Relaxed structures: P63/mmc WSe2(0001) on I4/m CsAgO(101)

12 cells of WSe2(0001) on 2 of CsAgO(101), with [1-210] along [010]; the film is strained by +3.6% and +2.2% in the plane and −1.1% along its normal. The learned potential PET-MAD placed the film on the substrate, for up to three pairs of terminations. DFT then relaxed up to 6 Å on each side of the interface, with the rest of the substrate held and the rest of the film rigid, and the same atoms of each slab alone.

The interface (32 Ag, 32 Cs, 32 O, 96 Se and 48 W atoms), relaxed in r2SCAN+rVV10:
240
Lattice="-6.5748 7.6934 0 -9.0023 -7.6934 0 0 0 60.48" pbc="T T F"
Cs -10.714 -4.293 6.909
Cs -9.5 3.4 6.909
O -10.104 -2.045 8.145
O -8.89 5.649 8.145
Cs -6.372 -5.435 8.625
Cs -5.158 2.259 8.625
Ag -10.115 -0.094 8.697
Ag -2.327 -0.094 8.697
Ag -8.237 -2.374 8.865
Ag -7.024 5.319 8.865
O -10.136 1.873 9.338
O -2.347 1.873 9.338
O -6.385 -2.722 9.658
O -5.171 4.971 9.658
Ag -9.506 -6.171 10.194
Ag -8.292 1.523 10.194
Ag -14.195 -0.776 10.316
Ag -6.406 -0.776 10.316
Cs -11.476 -3.075 10.62
Cs -3.687 -3.075 10.62
O -7.647 -6.528 11.004
O -6.433 1.166 11.004
Cs -11.482 0.885 12.145
Cs -3.693 0.885 12.145
Cs -7.534 -3.814 12.227
Cs -6.32 3.879 12.227
O -11.382 3.571 13.32
O -3.593 3.571 13.32
Cs -8.739 -7.46 13.784
Cs -7.525 0.233 13.784
Ag -10.716 -4.415 14.073
Ag -12.606 -2.217 14.068
Ag -4.817 -2.217 14.068
Ag -9.502 3.278 14.073
O -8.835 -4.702 14.828
O -12.61 -0.313 14.817
O -4.821 -0.313 14.817
O -7.621 2.992 14.828
Ag -8.839 -2.798 15.578
Ag -10.729 -0.599 15.573
Ag -2.94 -0.599 15.573
Ag -7.625 4.896 15.578
Cs -12.706 2.446 15.862
Cs -4.918 2.446 15.862
O -8.849 -0.892 16.326
O -1.06 -0.892 16.326
Cs -13.928 -1.222 17.447
Cs -6.139 -1.222 17.447
Cs -9.944 -5.867 17.454
Cs -8.731 1.827 17.454
O -13.809 1.497 18.575
O -6.021 1.497 18.575
Cs -9.952 -1.841 19.039
Cs -2.164 -1.841 19.039
Ag -7.245 -4.291 19.323
Ag -11.929 1.204 19.328
Ag -4.141 1.204 19.328
Ag -6.031 3.402 19.323
O -7.248 -2.387 20.073
O -10.049 0.917 20.084
O -2.26 0.917 20.084
O -6.035 5.306 20.073
Ag -11.266 -4.872 20.834
Ag -13.156 -2.674 20.828
Ag -5.368 -2.674 20.828
Ag -10.052 2.821 20.834
Cs -15.133 0.371 21.117
Cs -7.345 0.371 21.117
O -11.276 -2.967 21.581
O -3.488 -2.967 21.581
Cs -8.553 -3.284 22.702
Cs -11.149 -0.278 22.731
Cs -3.344 -0.265 22.708
Cs -7.339 4.419 22.695
O -8.467 -0.604 23.92
O -7.219 7.125 23.906
Cs -11.165 3.683 24.255
Cs -3.333 3.717 24.289
Ag -9.671 -6.323 24.596
Ag -6.55 -0.869 24.587
Ag -14.318 -0.836 24.608
Ag -8.503 1.342 24.581
O -9.671 -4.383 25.245
O -8.505 3.293 25.211
O -4.636 -1.163 25.29
O -12.435 -1.145 25.377
Ag -6.671 2.916 26.016
Ag -7.846 -4.736 26.08
Ag -12.475 0.77 26.145
Ag -4.688 0.751 26.057
Cs -8.5 6.034 26.312
Cs -9.733 -1.669 26.389
O -4.786 2.651 26.711
O -5.972 -5.014 26.793
Cs -5.496 -2.513 27.637
Cs -4.553 5.153 27.629
Se -7.963 -6.631 30.648
Se -2.307 0.422 30.645
Se -11.197 1.704 30.641
Se -7.847 2.341 30.641
Se -4.501 2.977 30.645
Se -10.159 -4.068 30.651
Se -6.84 -3.447 30.684
Se -3.456 -2.79 30.659
Se -12.324 -1.484 30.688
Se -8.999 -0.864 30.655
Se -5.659 -0.217 30.652
Se -6.697 5.551 30.655
W -8.324 -4.721 32.297
W -4.963 -4.073 32.283
W -10.485 -2.147 32.297
W -7.153 -1.499 32.291
W -3.805 -0.856 32.279
W -0.457 -0.214 32.283
W -12.69 0.441 32.292
W -9.347 1.069 32.279
W -6 1.709 32.278
W -2.655 2.348 32.279
W -8.185 4.261 32.282
W -4.841 4.906 32.281
Se -7.969 -6.639 33.927
Se -10.167 -4.075 33.926
Se -6.814 -3.432 33.92
Se -3.463 -2.786 33.909
Se -12.347 -1.501 33.917
Se -8.997 -0.855 33.919
Se -5.652 -0.217 33.913
Se -2.311 0.42 33.91
Se -11.188 1.708 33.921
Se -7.847 2.341 33.913
Se -4.503 2.984 33.913
Se -6.691 5.546 33.91
Se -8.298 -4.701 37.158
Se -4.951 -4.06 37.158
Se -10.489 -2.136 37.158
Se -7.143 -1.495 37.158
Se -3.796 -0.854 37.158
Se -0.45 -0.213 37.158
Se -12.681 0.428 37.158
Se -9.334 1.069 37.158
Se -5.988 1.71 37.158
Se -2.642 2.352 37.158
Se -8.18 4.275 37.158
Se -4.833 4.916 37.158
W -7.955 -6.628 38.793
W -10.147 -4.063 38.793
W -6.8 -3.422 38.793
W -3.454 -2.781 38.793
W -12.338 -1.499 38.793
W -8.992 -0.857 38.793
W -5.646 -0.216 38.793
W -2.299 0.425 38.793
W -11.184 1.707 38.793
W -7.837 2.348 38.793
W -4.491 2.989 38.793
W -6.683 5.554 38.793
Se -8.298 -4.7 40.428
Se -4.951 -4.059 40.428
Se -10.489 -2.136 40.428
Se -7.143 -1.495 40.428
Se -3.797 -0.853 40.428
Se -0.45 -0.212 40.428
Se -12.681 0.429 40.428
Se -9.335 1.07 40.428
Se -5.988 1.711 40.428
Se -2.642 2.352 40.428
Se -8.18 4.276 40.428
Se -4.834 4.917 40.428
Se -7.955 -6.629 43.632
Se -10.146 -4.064 43.632
Se -6.8 -3.423 43.632
Se -3.453 -2.782 43.632
Se -12.338 -1.5 43.632
Se -8.991 -0.859 43.632
Se -5.645 -0.218 43.632
Se -2.299 0.424 43.632
Se -11.183 1.706 43.632
Se -7.837 2.347 43.632
Se -4.49 2.988 43.632
Se -6.682 5.552 43.632
W -8.297 -4.703 45.266
W -4.951 -4.062 45.266
W -10.489 -2.138 45.266
W -7.143 -1.497 45.266
W -3.796 -0.856 45.266
W -0.45 -0.215 45.266
W -12.68 0.426 45.266
W -9.334 1.067 45.266
W -5.988 1.708 45.266
W -2.641 2.349 45.266
W -8.179 4.273 45.266
W -4.833 4.914 45.266
Se -7.954 -6.63 46.9
Se -10.145 -4.065 46.9
Se -6.799 -3.424 46.9
Se -3.452 -2.783 46.9
Se -12.337 -1.501 46.9
Se -8.99 -0.86 46.9
Se -5.644 -0.219 46.9
Se -2.298 0.423 46.9
Se -11.182 1.705 46.9
Se -7.836 2.346 46.9
Se -4.489 2.987 46.9
Se -6.681 5.551 46.9
Se -8.298 -4.69 50.232
Se -4.951 -4.048 50.232
Se -10.489 -2.125 50.232
Se -7.143 -1.484 50.232
Se -3.796 -0.843 50.232
Se -0.45 -0.202 50.232
Se -12.681 0.439 50.232
Se -9.335 1.08 50.232
Se -5.988 1.722 50.232
Se -2.642 2.363 50.232
Se -8.18 4.286 50.232
Se -4.833 4.927 50.232
W -7.955 -6.616 51.863
W -10.146 -4.051 51.863
W -6.8 -3.41 51.863
W -3.453 -2.769 51.863
W -12.338 -1.487 51.863
W -8.991 -0.846 51.863
W -5.645 -0.204 51.863
W -2.299 0.437 51.863
W -11.183 1.719 51.863
W -7.837 2.36 51.863
W -4.49 3.001 51.863
W -6.682 5.566 51.863
Se -8.297 -4.69 53.496
Se -4.951 -4.049 53.496
Se -10.489 -2.126 53.496
Se -7.142 -1.484 53.496
Se -3.796 -0.843 53.496
Se -0.45 -0.202 53.496
Se -12.68 0.439 53.496
Se -9.334 1.08 53.496
Se -5.988 1.721 53.496
Se -2.641 2.362 53.496
Se -8.179 4.285 53.496
Se -4.833 4.927 53.496

The strained slab of P63/mmc WSe2(0001) alone (96 Se and 48 W atoms), relaxed in r2SCAN+rVV10:
144
Lattice="-6.5748 7.6934 0 -9.0023 -7.6934 0 0 0 36" pbc="T T F"
Se -7.958 -6.633 6.531
Se -10.15 -4.069 6.531
Se -6.804 -3.428 6.532
Se -3.458 -2.787 6.532
Se -12.341 -1.505 6.531
Se -8.996 -0.863 6.532
Se -5.649 -0.223 6.531
Se -2.304 0.419 6.531
Se -11.187 1.701 6.532
Se -7.84 2.342 6.531
Se -4.495 2.983 6.531
Se -6.686 5.548 6.532
W -8.302 -4.707 8.164
W -4.955 -4.066 8.164
W -10.493 -2.143 8.165
W -7.146 -1.501 8.164
W -3.8 -0.861 8.164
W -0.454 -0.219 8.164
W -12.685 0.421 8.164
W -9.338 1.063 8.164
W -5.992 1.704 8.164
W -2.645 2.345 8.164
W -8.184 4.268 8.165
W -4.837 4.91 8.164
Se -7.96 -6.633 9.793
Se -10.151 -4.07 9.794
Se -6.804 -3.428 9.794
Se -3.459 -2.787 9.794
Se -12.344 -1.505 9.795
Se -8.996 -0.863 9.794
Se -5.65 -0.223 9.795
Se -2.303 0.419 9.793
Se -11.188 1.701 9.794
Se -7.841 2.342 9.793
Se -4.494 2.983 9.794
Se -6.686 5.548 9.793
Se -8.274 -4.713 13.131
Se -4.928 -4.072 13.131
Se -10.466 -2.148 13.131
Se -7.119 -1.507 13.131
Se -3.773 -0.866 13.131
Se -0.427 -0.225 13.131
Se -12.657 0.416 13.131
Se -9.311 1.057 13.131
Se -5.965 1.698 13.131
Se -2.618 2.34 13.131
Se -8.156 4.263 13.131
Se -4.81 4.904 13.131
W -7.932 -6.639 14.766
W -10.123 -4.075 14.766
W -6.777 -3.434 14.766
W -3.431 -2.793 14.766
W -12.315 -1.51 14.766
W -8.969 -0.869 14.766
W -5.622 -0.228 14.766
W -2.276 0.413 14.766
W -11.16 1.695 14.766
W -7.814 2.336 14.766
W -4.467 2.977 14.766
W -6.659 5.542 14.766
Se -8.274 -4.712 16.402
Se -4.928 -4.071 16.402
Se -10.466 -2.148 16.402
Se -7.12 -1.506 16.402
Se -3.773 -0.865 16.402
Se -0.427 -0.224 16.402
Se -12.658 0.417 16.402
Se -9.311 1.058 16.402
Se -5.965 1.699 16.402
Se -2.619 2.34 16.402
Se -8.156 4.264 16.402
Se -4.81 4.905 16.402
Se -7.931 -6.641 19.605
Se -10.123 -4.076 19.605
Se -6.776 -3.435 19.605
Se -3.43 -2.794 19.605
Se -12.314 -1.512 19.605
Se -8.968 -0.871 19.605
Se -5.622 -0.229 19.605
Se -2.275 0.412 19.605
Se -11.159 1.694 19.605
Se -7.813 2.335 19.605
Se -4.467 2.976 19.605
Se -6.658 5.54 19.605
W -8.274 -4.715 21.239
W -4.927 -4.074 21.239
W -10.465 -2.15 21.239
W -7.119 -1.509 21.239
W -3.773 -0.868 21.239
W -0.426 -0.227 21.239
W -12.657 0.414 21.239
W -9.311 1.055 21.239
W -5.964 1.696 21.239
W -2.618 2.337 21.239
W -8.156 4.261 21.239
W -4.809 4.902 21.239
Se -7.93 -6.642 22.873
Se -10.122 -4.077 22.873
Se -6.775 -3.436 22.873
Se -3.429 -2.795 22.873
Se -12.313 -1.513 22.873
Se -8.967 -0.872 22.873
Se -5.62 -0.23 22.873
Se -2.274 0.411 22.873
Se -11.159 1.693 22.873
Se -7.812 2.334 22.873
Se -4.466 2.975 22.873
Se -6.657 5.54 22.873
Se -8.274 -4.702 26.205
Se -4.928 -4.06 26.205
Se -10.466 -2.137 26.205
Se -7.119 -1.496 26.205
Se -3.773 -0.855 26.205
Se -0.427 -0.214 26.205
Se -12.657 0.427 26.205
Se -9.311 1.069 26.205
Se -5.965 1.71 26.205
Se -2.618 2.351 26.205
Se -8.156 4.274 26.205
Se -4.81 4.915 26.205
W -7.931 -6.628 27.836
W -10.123 -4.063 27.836
W -6.776 -3.422 27.836
W -3.43 -2.781 27.836
W -12.314 -1.499 27.836
W -8.968 -0.857 27.836
W -5.622 -0.216 27.836
W -2.275 0.425 27.836
W -11.159 1.707 27.836
W -7.813 2.348 27.836
W -4.467 2.989 27.836
W -6.658 5.554 27.836
Se -8.274 -4.702 29.469
Se -4.927 -4.061 29.469
Se -10.465 -2.137 29.469
Se -7.119 -1.496 29.469
Se -3.772 -0.855 29.469
Se -0.426 -0.214 29.469
Se -12.657 0.427 29.469
Se -9.31 1.068 29.469
Se -5.964 1.709 29.469
Se -2.618 2.35 29.469
Se -8.156 4.274 29.469
Se -4.809 4.915 29.469

The interface (32 Ag, 32 Cs, 32 O, 96 Se and 48 W atoms), relaxed in r2SCAN+rVV10:
240
Lattice="-6.5748 7.6934 0 -9.0023 -7.6934 0 0 0 60.48" pbc="T T F"
Cs -12.478 -2.213 6.919
Cs -4.689 -2.213 6.919
O -10.168 -1.959 8.157
O -2.379 -1.959 8.157
Cs -6.371 -5.44 8.632
Cs -5.158 2.254 8.632
Ag -8.245 -2.277 8.714
Ag -7.031 5.417 8.714
Ag -10.204 -0.061 8.867
Ag -2.415 -0.061 8.867
O -6.303 -2.602 9.355
O -5.089 5.091 9.355
O -10.265 1.82 9.662
O -2.476 1.82 9.662
Ag -14.158 -0.728 10.21
Ag -6.369 -0.728 10.21
Ag -9.559 -6.197 10.327
Ag -8.345 1.496 10.327
Cs -11.397 -3.161 10.632
Cs -10.183 4.532 10.632
O -7.645 -6.529 11.015
O -6.431 1.165 11.015
Cs -7.476 -3.798 12.157
Cs -11.506 0.832 12.234
Cs -3.718 0.832 12.234
Cs -6.263 3.895 12.157
O -11.382 3.571 13.331
O -3.593 3.571 13.331
Cs -8.739 -7.46 13.795
Cs -7.525 0.233 13.795
Ag -10.716 -4.415 14.084
Ag -12.606 -2.217 14.079
Ag -4.817 -2.217 14.079
Ag -9.502 3.278 14.084
O -8.835 -4.702 14.84
O -12.61 -0.313 14.829
O -4.821 -0.313 14.829
O -7.621 2.992 14.84
Ag -8.839 -2.798 15.589
Ag -10.729 -0.599 15.584
Ag -2.94 -0.599 15.584
Ag -7.625 4.896 15.589
Cs -12.706 2.446 15.873
Cs -4.918 2.446 15.873
O -8.849 -0.892 16.337
O -1.06 -0.892 16.337
Cs -9.944 -5.867 17.465
Cs -13.928 -1.222 17.458
Cs -6.139 -1.222 17.458
Cs -8.731 1.827 17.465
O -13.809 1.497 18.586
O -6.021 1.497 18.586
Cs -9.952 -1.841 19.05
Cs -2.164 -1.841 19.05
Ag -7.245 -4.291 19.334
Ag -11.929 1.204 19.339
Ag -4.141 1.204 19.339
Ag -6.031 3.402 19.334
O -7.248 -2.387 20.084
O -10.049 0.917 20.095
O -2.26 0.917 20.095
O -6.035 5.306 20.084
Ag -11.266 -4.872 20.845
Ag -13.156 -2.674 20.839
Ag -5.368 -2.674 20.839
Ag -10.052 2.821 20.845
Cs -15.133 0.371 21.128
Cs -7.345 0.371 21.128
O -11.276 -2.967 21.592
O -3.488 -2.967 21.592
Cs -8.591 -3.282 22.738
Cs -11.148 -0.244 22.718
Cs -3.354 -0.244 22.71
Cs -7.361 4.423 22.716
O -8.487 -0.594 23.937
O -0.66 -0.564 23.915
Cs -4.672 -3.923 24.259
Cs -3.421 3.813 24.298
Ag -9.628 -6.333 24.611
Ag -14.326 -0.889 24.606
Ag -6.572 -0.936 24.597
Ag -8.447 1.342 24.6
O -4.644 -1.241 25.225
O -12.41 -1.189 25.258
O -8.437 3.279 25.297
O -9.644 -4.424 25.377
Ag -4.729 0.631 26.028
Ag -7.758 -4.758 26.145
Ag -12.477 0.671 26.089
Ag -6.555 2.93 26.065
Cs -8.508 6.032 26.324
Cs -9.744 -1.677 26.408
O -4.693 2.536 26.717
O -12.46 2.567 26.796
Cs -2.181 2.348 27.626
Cs -9.918 2.643 27.637
Se -6.598 -3.712 30.633
Se -12.138 -1.786 30.644
Se -8.793 -1.14 30.648
Se -5.448 -0.501 30.635
Se -2.098 0.136 30.648
Se -14.328 0.782 30.641
Se -7.635 2.06 30.644
Se -4.3 2.705 30.64
Se -6.481 5.27 30.638
Se -9.923 -4.327 30.682
Se -11.006 1.396 30.677
Se -9.831 4.639 30.656
W -8.078 -4.989 32.286
W -10.292 -2.408 32.291
W -6.938 -1.785 32.272
W -3.604 -1.132 32.277
W -12.497 0.128 32.289
W -9.132 0.783 32.284
W -5.786 1.422 32.272
W -2.446 2.069 32.275
W -11.334 3.348 32.276
W -7.976 3.99 32.273
W -4.633 4.627 32.273
W -6.82 7.197 32.276
Se -9.944 -4.348 33.911
Se -6.593 -3.704 33.915
Se -12.147 -1.793 33.92
Se -8.784 -1.139 33.912
Se -5.449 -0.501 33.907
Se -2.101 0.143 33.904
Se -14.337 0.777 33.92
Se -10.989 1.419 33.913
Se -7.634 2.066 33.907
Se -4.292 2.702 33.907
Se -9.83 4.629 33.904
Se -6.483 5.267 33.904
Se -8.087 -4.981 37.154
Se -10.279 -2.416 37.154
Se -6.933 -1.775 37.154
Se -3.586 -1.134 37.154
Se -12.471 0.148 37.154
Se -9.124 0.789 37.154
Se -5.778 1.43 37.154
Se -2.431 2.071 37.154
Se -11.316 3.354 37.154
Se -7.969 3.995 37.154
Se -4.623 4.636 37.154
Se -6.815 7.2 37.154
W -9.937 -4.343 38.789
W -6.59 -3.702 38.789
W -12.128 -1.779 38.789
W -8.782 -1.138 38.789
W -5.436 -0.496 38.789
W -2.089 0.145 38.789
W -14.32 0.786 38.789
W -10.973 1.427 38.789
W -7.627 2.068 38.789
W -4.281 2.709 38.789
W -9.819 4.633 38.789
W -6.472 5.274 38.789
Se -8.088 -4.98 40.425
Se -10.279 -2.416 40.425
Se -6.933 -1.774 40.425
Se -3.587 -1.133 40.425
Se -12.471 0.149 40.425
Se -9.124 0.79 40.425
Se -5.778 1.431 40.425
Se -2.432 2.072 40.425
Se -11.316 3.354 40.425
Se -7.97 3.996 40.425
Se -4.623 4.637 40.425
Se -6.815 7.201 40.425
Se -9.936 -4.344 43.628
Se -6.59 -3.703 43.628
Se -12.127 -1.78 43.628
Se -8.781 -1.139 43.628
Se -5.435 -0.498 43.628
Se -2.088 0.143 43.628
Se -14.319 0.785 43.628
Se -10.973 1.426 43.628
Se -7.626 2.067 43.628
Se -4.28 2.708 43.628
Se -9.818 4.631 43.628
Se -6.472 5.272 43.628
W -8.087 -4.983 45.262
W -10.279 -2.418 45.262
W -6.932 -1.777 45.262
W -3.586 -1.136 45.262
W -12.47 0.146 45.262
W -9.124 0.787 45.262
W -5.777 1.428 45.262
W -2.431 2.07 45.262
W -11.316 3.352 45.262
W -7.969 3.993 45.262
W -4.623 4.634 45.262
W -6.814 7.198 45.262
Se -9.935 -4.345 46.896
Se -6.589 -3.704 46.896
Se -12.127 -1.781 46.896
Se -8.78 -1.14 46.896
Se -5.434 -0.499 46.896
Se -2.087 0.143 46.896
Se -14.318 0.784 46.896
Se -10.972 1.425 46.896
Se -7.625 2.066 46.896
Se -4.279 2.707 46.896
Se -9.817 4.63 46.896
Se -6.471 5.272 46.896
Se -8.088 -4.97 50.228
Se -10.279 -2.405 50.228
Se -6.933 -1.764 50.228
Se -3.586 -1.123 50.228
Se -12.471 0.159 50.228
Se -9.124 0.8 50.228
Se -5.778 1.442 50.228
Se -2.432 2.083 50.228
Se -11.316 3.365 50.228
Se -7.97 4.006 50.228
Se -4.623 4.647 50.228
Se -6.815 7.212 50.228
W -9.936 -4.331 51.859
W -6.59 -3.69 51.859
W -12.128 -1.767 51.859
W -8.781 -1.126 51.859
W -5.435 -0.484 51.859
W -2.088 0.157 51.859
W -14.319 0.798 51.859
W -10.973 1.439 51.859
W -7.627 2.08 51.859
W -4.28 2.721 51.859
W -9.818 4.644 51.859
W -6.472 5.286 51.859
Se -8.087 -4.97 53.492
Se -10.279 -2.406 53.492
Se -6.932 -1.764 53.492
Se -3.586 -1.123 53.492
Se -12.47 0.159 53.492
Se -9.124 0.8 53.492
Se -5.777 1.441 53.492
Se -2.431 2.082 53.492
Se -11.315 3.364 53.492
Se -7.969 4.006 53.492
Se -4.623 4.647 53.492
Se -6.814 7.211 53.492
